Relaxed structures from a DFT study of SiH3CH3 adsorbed on Si-terminated tetragonal WSi2(112)

They can include metastable forms and reference structures, such as a clean host or a free molecule. Learned potentials proposed many of the starting structures, and made any amorphous part.

A slab (CH6Si61W24), relaxed in rev-vdW-DF2 with the first 48 atoms held:
92
Lattice="12.8777 0 0 -3.2607 9.6582 0 0 0 27.5" pbc="T T F"
Si 3.079 3.092 6
Si 9.518 3.092 6
Si -0.154 6.311 6
Si 6.285 6.311 6
Si 3.051 9.531 6
Si 9.49 9.531 6
Si 5.51 2.3 6.67
Si 11.949 2.3 6.67
Si 2.276 5.519 6.67
Si 8.715 5.519 6.67
Si -0.957 8.739 6.67
Si 5.482 8.739 6.67
W 1.479 1.485 7.322
W 7.918 1.485 7.322
W 4.685 4.705 7.322
W 11.124 4.705 7.322
W 1.451 7.924 7.322
W 7.89 7.924 7.322
Si 3.887 0.671 7.973
Si 10.326 0.671 7.973
Si 0.654 3.89 7.973
Si 7.093 3.89 7.973
Si 3.86 7.109 7.973
Si 10.299 7.109 7.973
Si 3.085 3.098 8.643
Si 9.524 3.098 8.643
Si -0.148 6.317 8.643
Si 6.29 6.317 8.643
Si 3.057 9.537 8.643
Si 9.496 9.537 8.643
W 5.493 2.283 9.294
W 11.932 2.283 9.294
W 2.26 5.503 9.294
W 8.699 5.503 9.294
W -0.973 8.722 9.294
W 5.465 8.722 9.294
Si 1.462 1.468 9.946
Si 7.901 1.468 9.946
Si 4.668 4.688 9.946
Si 11.107 4.688 9.946
Si 1.435 7.907 9.946
Si 7.874 7.907 9.946
Si 3.893 0.676 10.616
Si 10.332 0.676 10.616
Si 0.66 3.896 10.616
Si 7.099 3.896 10.616
Si 3.866 7.115 10.616
Si 10.304 7.115 10.616
W 3.077 3.089 11.27
W 9.515 3.089 11.271
W -0.157 6.309 11.271
W 6.283 6.309 11.271
W 3.05 9.527 11.27
W 9.489 9.529 11.271
Si 5.505 2.299 11.878
Si 11.943 2.298 11.881
Si 2.271 5.519 11.875
Si 8.71 5.519 11.881
Si -0.963 8.739 11.881
Si 5.477 8.737 11.881
Si 1.464 1.456 12.765
Si 7.904 1.454 12.762
Si 4.673 4.675 12.762
Si 11.108 4.675 12.76
Si 1.436 7.894 12.761
Si 7.877 7.895 12.764
W 3.919 0.704 13.177
W 10.356 0.704 13.178
W 0.683 3.924 13.175
W 7.123 3.923 13.178
W 3.89 7.142 13.177
W 10.328 7.143 13.178
Si 3.089 3.052 13.877
Si 9.525 3.053 13.886
Si -0.149 6.269 13.888
Si 6.294 6.271 13.888
Si 3.06 9.487 13.887
Si 9.5 9.494 13.889
Si -0.747 2.23 14.386
Si 5.714 2.211 14.382
Si 2.469 5.438 14.373
Si 8.911 5.439 14.388
Si -0.753 8.652 14.386
Si 5.68 8.655 14.388
H 1.777 1.652 16.34
H 4.411 3.045 17.094
H 2.497 4.522 17.151
C 1.933 1.807 17.418
Si 3.073 3.264 17.731
H 2.361 0.882 17.833
H 0.951 1.972 17.884
H 3.279 3.479 19.195

A slab (CH6Si61W24), relaxed in rev-vdW-DF2 with the first 48 atoms held:
92
Lattice="12.8777 0 0 -3.2607 9.6582 0 0 0 27.5" pbc="T T F"
Si 3.079 3.092 6
Si 9.518 3.092 6
Si -0.154 6.311 6
Si 6.285 6.311 6
Si 3.051 9.531 6
Si 9.49 9.531 6
Si 5.51 2.3 6.67
Si 11.949 2.3 6.67
Si 2.276 5.519 6.67
Si 8.715 5.519 6.67
Si -0.957 8.739 6.67
Si 5.482 8.739 6.67
W 1.479 1.485 7.322
W 7.918 1.485 7.322
W 4.685 4.705 7.322
W 11.124 4.705 7.322
W 1.451 7.924 7.322
W 7.89 7.924 7.322
Si 3.887 0.671 7.973
Si 10.326 0.671 7.973
Si 0.654 3.89 7.973
Si 7.093 3.89 7.973
Si 3.86 7.109 7.973
Si 10.299 7.109 7.973
Si 3.085 3.098 8.643
Si 9.524 3.098 8.643
Si -0.148 6.317 8.643
Si 6.29 6.317 8.643
Si 3.057 9.537 8.643
Si 9.496 9.537 8.643
W 5.493 2.283 9.294
W 11.932 2.283 9.294
W 2.26 5.503 9.294
W 8.699 5.503 9.294
W -0.973 8.722 9.294
W 5.465 8.722 9.294
Si 1.462 1.468 9.946
Si 7.901 1.468 9.946
Si 4.668 4.688 9.946
Si 11.107 4.688 9.946
Si 1.435 7.907 9.946
Si 7.874 7.907 9.946
Si 3.893 0.676 10.616
Si 10.332 0.676 10.616
Si 0.66 3.896 10.616
Si 7.099 3.896 10.616
Si 3.866 7.115 10.616
Si 10.304 7.115 10.616
W 3.076 3.089 11.27
W 9.516 3.09 11.271
W -0.156 6.309 11.271
W 6.284 6.309 11.272
W 3.049 9.528 11.268
W 9.488 9.528 11.271
Si 5.505 2.299 11.88
Si 11.944 2.3 11.881
Si 2.27 5.519 11.882
Si 8.711 5.517 11.882
Si -0.961 8.737 11.881
Si 5.476 8.74 11.874
Si 1.464 1.456 12.761
Si 7.904 1.457 12.767
Si 4.669 4.674 12.759
Si 11.11 4.676 12.764
Si 1.437 7.894 12.766
Si 7.879 7.893 12.757
W 3.917 0.705 13.178
W 10.357 0.704 13.178
W 0.684 3.923 13.178
W 7.123 3.922 13.178
W 3.89 7.142 13.173
W 10.328 7.143 13.178
Si 3.086 3.052 13.886
Si 9.527 3.052 13.888
Si -0.144 6.274 13.888
Si 6.291 6.265 13.89
Si 3.063 9.493 13.877
Si 9.498 9.492 13.887
Si -0.733 2.219 14.387
Si 5.7 2.22 14.386
Si 2.481 5.433 14.388
Si 8.913 5.436 14.389
Si 5.692 8.644 14.37
Si -0.775 8.667 14.386
H 1.799 8.023 16.334
H 6.881 0.747 17.024
H 4.723 8.261 17.204
C 1.944 8.214 17.409
Si 3.58 9.08 17.72
H 1.103 8.828 17.762
H 1.909 7.246 17.931
H 3.793 9.31 19.18

A slab (CH6Si61W24), relaxed in rev-vdW-DF2 with the first 48 atoms held:
92
Lattice="12.8777 0 0 -3.2607 9.6582 0 0 0 27.5" pbc="T T F"
Si 3.079 3.092 6
Si 9.518 3.092 6
Si -0.154 6.311 6
Si 6.285 6.311 6
Si 3.051 9.531 6
Si 9.49 9.531 6
Si 5.51 2.3 6.67
Si 11.949 2.3 6.67
Si 2.276 5.519 6.67
Si 8.715 5.519 6.67
Si -0.957 8.739 6.67
Si 5.482 8.739 6.67
W 1.479 1.485 7.322
W 7.918 1.485 7.322
W 4.685 4.705 7.322
W 11.124 4.705 7.322
W 1.451 7.924 7.322
W 7.89 7.924 7.322
Si 3.887 0.671 7.973
Si 10.326 0.671 7.973
Si 0.654 3.89 7.973
Si 7.093 3.89 7.973
Si 3.86 7.109 7.973
Si 10.299 7.109 7.973
Si 3.085 3.098 8.643
Si 9.524 3.098 8.643
Si -0.148 6.317 8.643
Si 6.29 6.317 8.643
Si 3.057 9.537 8.643
Si 9.496 9.537 8.643
W 5.493 2.283 9.294
W 11.932 2.283 9.294
W 2.26 5.503 9.294
W 8.699 5.503 9.294
W -0.973 8.722 9.294
W 5.465 8.722 9.294
Si 1.462 1.468 9.946
Si 7.901 1.468 9.946
Si 4.668 4.688 9.946
Si 11.107 4.688 9.946
Si 1.435 7.907 9.946
Si 7.874 7.907 9.946
Si 3.893 0.676 10.616
Si 10.332 0.676 10.616
Si 0.66 3.896 10.616
Si 7.099 3.896 10.616
Si 3.866 7.115 10.616
Si 10.304 7.115 10.616
W 3.077 3.089 11.269
W 9.515 3.089 11.271
W -0.157 6.309 11.27
W 6.283 6.309 11.271
W 3.051 9.528 11.272
W 9.488 9.529 11.271
Si 5.504 2.301 11.874
Si 11.944 2.299 11.881
Si 2.271 5.518 11.879
Si 8.71 5.519 11.881
Si -0.963 8.738 11.881
Si 5.477 8.737 11.882
Si 1.465 1.456 12.766
Si 7.906 1.454 12.758
Si 4.671 4.676 12.766
Si 11.108 4.675 12.761
Si 1.436 7.893 12.759
Si 7.877 7.895 12.764
W 3.918 0.703 13.173
W 10.356 0.704 13.178
W 0.684 3.924 13.178
W 7.124 3.924 13.178
W 3.89 7.142 13.178
W 10.329 7.142 13.178
Si 3.091 3.054 13.877
Si 9.525 3.053 13.887
Si -0.148 6.271 13.886
Si 6.294 6.271 13.888
Si 3.058 9.485 13.89
Si 9.5 9.494 13.888
Si -0.748 2.229 14.386
Si 5.718 2.207 14.37
Si 2.466 5.441 14.384
Si 8.911 5.439 14.387
Si -0.752 8.652 14.387
Si 5.679 8.655 14.389
H 1.829 1.587 16.342
H 3.43 4.106 17.07
H 4.746 2.08 17.152
C 1.99 1.747 17.419
Si 3.539 2.763 17.723
H 1.104 2.257 17.824
H 2.071 0.76 17.899
H 3.767 2.968 19.185

A slab (CH6Si61W24), relaxed in rev-vdW-DF2 with the first 48 atoms held:
92
Lattice="12.8777 0 0 -3.2607 9.6582 0 0 0 27.5" pbc="T T F"
Si 3.079 3.092 6
Si 9.518 3.092 6
Si -0.154 6.311 6
Si 6.285 6.311 6
Si 3.051 9.531 6
Si 9.49 9.531 6
Si 5.51 2.3 6.67
Si 11.949 2.3 6.67
Si 2.276 5.519 6.67
Si 8.715 5.519 6.67
Si -0.957 8.739 6.67
Si 5.482 8.739 6.67
W 1.479 1.485 7.322
W 7.918 1.485 7.322
W 4.685 4.705 7.322
W 11.124 4.705 7.322
W 1.451 7.924 7.322
W 7.89 7.924 7.322
Si 3.887 0.671 7.973
Si 10.326 0.671 7.973
Si 0.654 3.89 7.973
Si 7.093 3.89 7.973
Si 3.86 7.109 7.973
Si 10.299 7.109 7.973
Si 3.085 3.098 8.643
Si 9.524 3.098 8.643
Si -0.148 6.317 8.643
Si 6.29 6.317 8.643
Si 3.057 9.537 8.643
Si 9.496 9.537 8.643
W 5.493 2.283 9.294
W 11.932 2.283 9.294
W 2.26 5.503 9.294
W 8.699 5.503 9.294
W -0.973 8.722 9.294
W 5.465 8.722 9.294
Si 1.462 1.468 9.946
Si 7.901 1.468 9.946
Si 4.668 4.688 9.946
Si 11.107 4.688 9.946
Si 1.435 7.907 9.946
Si 7.874 7.907 9.946
Si 3.893 0.676 10.616
Si 10.332 0.676 10.616
Si 0.66 3.896 10.616
Si 7.099 3.896 10.616
Si 3.866 7.115 10.616
Si 10.304 7.115 10.616
W 3.077 3.089 11.27
W 9.515 3.09 11.27
W -0.155 6.309 11.273
W 6.283 6.309 11.271
W 3.049 9.528 11.271
W 9.488 9.529 11.271
Si 5.506 2.299 11.881
Si 11.944 2.298 11.881
Si 2.272 5.517 11.883
Si 8.709 5.518 11.882
Si -0.964 8.741 11.872
Si 5.477 8.738 11.882
Si 1.464 1.457 12.766
Si 7.903 1.455 12.764
Si 4.672 4.676 12.762
Si 11.107 4.674 12.76
Si 1.442 7.893 12.756
Si 7.876 7.895 12.763
W 3.919 0.705 13.176
W 10.356 0.704 13.177
W 0.684 3.923 13.177
W 7.123 3.923 13.178
W 3.89 7.143 13.179
W 10.328 7.142 13.174
Si 3.09 3.054 13.883
Si 9.525 3.054 13.886
Si -0.149 6.264 13.891
Si 6.294 6.272 13.886
Si 3.06 9.491 13.887
Si 9.498 9.491 13.888
Si -0.749 2.226 14.387
Si 5.706 2.217 14.389
Si 2.473 5.435 14.39
Si 8.91 5.443 14.389
Si -0.745 8.642 14.361
Si 5.679 8.658 14.389
H 1.913 1.791 16.313
H -1.512 8.519 17.136
H 9.202 9.593 17.055
C 1.776 1.627 17.394
Si -2.329 9.64 17.707
H 1.18 2.462 17.791
H 2.768 1.655 17.868
H -2.5 9.393 19.17

A slab (CH6Si61W24), relaxed in rev-vdW-DF2 with the first 48 atoms held:
92
Lattice="12.8777 0 0 -3.2607 9.6582 0 0 0 27.5" pbc="T T F"
Si 3.079 3.092 6
Si 9.518 3.092 6
Si -0.154 6.311 6
Si 6.285 6.311 6
Si 3.051 9.531 6
Si 9.49 9.531 6
Si 5.51 2.3 6.67
Si 11.949 2.3 6.67
Si 2.276 5.519 6.67
Si 8.715 5.519 6.67
Si -0.957 8.739 6.67
Si 5.482 8.739 6.67
W 1.479 1.485 7.322
W 7.918 1.485 7.322
W 4.685 4.705 7.322
W 11.124 4.705 7.322
W 1.451 7.924 7.322
W 7.89 7.924 7.322
Si 3.887 0.671 7.973
Si 10.326 0.671 7.973
Si 0.654 3.89 7.973
Si 7.093 3.89 7.973
Si 3.86 7.109 7.973
Si 10.299 7.109 7.973
Si 3.085 3.098 8.643
Si 9.524 3.098 8.643
Si -0.148 6.317 8.643
Si 6.29 6.317 8.643
Si 3.057 9.537 8.643
Si 9.496 9.537 8.643
W 5.493 2.283 9.294
W 11.932 2.283 9.294
W 2.26 5.503 9.294
W 8.699 5.503 9.294
W -0.973 8.722 9.294
W 5.465 8.722 9.294
Si 1.462 1.468 9.946
Si 7.901 1.468 9.946
Si 4.668 4.688 9.946
Si 11.107 4.688 9.946
Si 1.435 7.907 9.946
Si 7.874 7.907 9.946
Si 3.893 0.676 10.616
Si 10.332 0.676 10.616
Si 0.66 3.896 10.616
Si 7.099 3.896 10.616
Si 3.866 7.115 10.616
Si 10.304 7.115 10.616
W 3.077 3.089 11.27
W 9.515 3.089 11.271
W -0.157 6.309 11.271
W 6.283 6.309 11.271
W 3.05 9.527 11.27
W 9.489 9.529 11.271
Si 5.505 2.299 11.878
Si 11.944 2.298 11.88
Si 2.271 5.519 11.875
Si 8.71 5.519 11.881
Si -0.963 8.739 11.881
Si 5.477 8.737 11.881
Si 1.465 1.456 12.766
Si 7.904 1.454 12.762
Si 4.673 4.675 12.762
Si 11.108 4.675 12.76
Si 1.436 7.894 12.76
Si 7.877 7.895 12.764
W 3.919 0.703 13.177
W 10.356 0.704 13.178
W 0.683 3.924 13.175
W 7.123 3.923 13.178
W 3.89 7.142 13.177
W 10.329 7.142 13.178
Si 3.089 3.052 13.877
Si 9.525 3.053 13.886
Si -0.148 6.269 13.888
Si 6.294 6.272 13.888
Si 3.06 9.487 13.887
Si 9.5 9.494 13.889
Si -0.747 2.23 14.385
Si 5.714 2.21 14.381
Si 2.47 5.437 14.373
Si 8.91 5.439 14.388
Si -0.752 8.651 14.386
Si 5.68 8.655 14.388
H 1.771 1.65 16.328
H 4.443 2.938 17.111
H 2.594 4.498 17.137
C 1.911 1.81 17.408
Si 3.107 3.219 17.729
H 2.289 0.872 17.841
H 0.927 2.023 17.85
H 3.304 3.432 19.195
